Relaxed structures: P-3m1 SrMg2N2(0001) on P63/mmc WSe2(0001)

7 cells of SrMg2N2(0001) on 9 of WSe2(0001), with [41-50] along [11-20]; the film is strained by +3.8% and +3.8% in the plane and −1.9% along its normal. The learned potential PET-MAD placed the film on the substrate, for up to three pairs of terminations. DFT then relaxed up to 6 Å on each side of the interface, with the rest of the substrate held and the rest of the film rigid, and the same atoms of each slab alone.

The strained slab of P-3m1 SrMg2N2(0001) alone (42 Mg, 42 N and 21 Sr atoms), relaxed in r2SCAN+rVV10:
105
Lattice="9.8979 0 0 -4.949 8.5719 0 0 0 30.24" pbc="T T F"
Mg 3.187 0.008 6.614
Mg 6.722 1.233 6.614
Mg 0.359 2.457 6.614
Mg 3.894 3.682 6.614
Mg -2.469 4.906 6.614
Mg 1.066 6.131 6.614
Mg 4.601 7.355 6.614
N 1.066 0.416 7.185
N 4.601 1.641 7.185
N 8.136 2.865 7.185
N 1.773 4.09 7.185
N 5.308 5.314 7.185
N -1.055 6.539 7.185
N 2.48 7.764 7.185
Sr 8.844 0.825 8.909
Sr 2.481 2.049 8.909
Sr 6.016 3.274 8.909
Sr -0.347 4.498 8.909
Sr 3.188 5.723 8.909
Sr -3.175 6.947 8.909
Sr 0.36 8.172 8.909
N 3.189 0.009 10.647
N 6.724 1.233 10.647
N 0.361 2.458 10.647
N 3.896 3.682 10.647
N -2.467 4.907 10.647
N 1.068 6.131 10.647
N 4.603 7.356 10.647
Mg 1.067 0.417 11.21
Mg 4.602 1.641 11.21
Mg 8.137 2.866 11.21
Mg 1.774 4.09 11.21
Mg 5.309 5.315 11.21
Mg -1.054 6.54 11.21
Mg 2.481 7.764 11.21
Mg 3.189 0.009 12.817
Mg 6.724 1.233 12.817
Mg 0.361 2.458 12.817
Mg 3.896 3.682 12.817
Mg -2.467 4.907 12.817
Mg 1.068 6.131 12.817
Mg 4.603 7.356 12.817
N 1.068 0.416 13.378
N 4.603 1.641 13.378
N 8.138 2.865 13.378
N 1.775 4.09 13.378
N 5.31 5.315 13.378
N -1.053 6.539 13.378
N 2.482 7.764 13.378
Sr 8.844 0.825 15.122
Sr 2.482 2.049 15.122
Sr 6.016 3.274 15.122
Sr -0.346 4.498 15.122
Sr 3.189 5.723 15.122
Sr -3.174 6.947 15.122
Sr 0.361 8.172 15.122
N 3.188 0.01 16.862
N 6.724 1.234 16.862
N 0.36 2.459 16.862
N 3.896 3.683 16.862
N -2.467 4.908 16.862
N 1.067 6.133 16.862
N 4.603 7.357 16.862
Mg 1.068 0.417 17.425
Mg 4.603 1.641 17.425
Mg 8.138 2.866 17.425
Mg 1.775 4.09 17.425
Mg 5.31 5.315 17.425
Mg -1.052 6.54 17.425
Mg 2.482 7.764 17.425
Mg 3.189 0.009 19.029
Mg 6.724 1.233 19.029
Mg 0.361 2.458 19.029
Mg 3.896 3.682 19.029
Mg -2.467 4.907 19.029
Mg 1.068 6.131 19.029
Mg 4.603 7.356 19.029
N 1.069 0.419 19.584
N 4.604 1.643 19.584
N 8.139 2.868 19.584
N 1.776 4.092 19.584
N 5.311 5.317 19.584
N -1.052 6.541 19.584
N 2.483 7.766 19.584
Sr 8.844 0.831 21.328
Sr 2.481 2.056 21.328
Sr 6.016 3.28 21.328
Sr -0.347 4.505 21.328
Sr 3.188 5.729 21.328
Sr -3.175 6.954 21.328
Sr 0.36 8.178 21.328
N 3.189 0.006 23.064
N 6.724 1.231 23.064
N 0.361 2.455 23.064
N 3.896 3.68 23.064
N -2.467 4.904 23.064
N 1.068 6.129 23.064
N 4.603 7.354 23.064
Mg 1.068 0.414 23.626
Mg 4.603 1.638 23.626
Mg 8.138 2.863 23.626
Mg 1.775 4.087 23.626
Mg 5.31 5.312 23.626
Mg -1.053 6.537 23.626
Mg 2.482 7.761 23.626
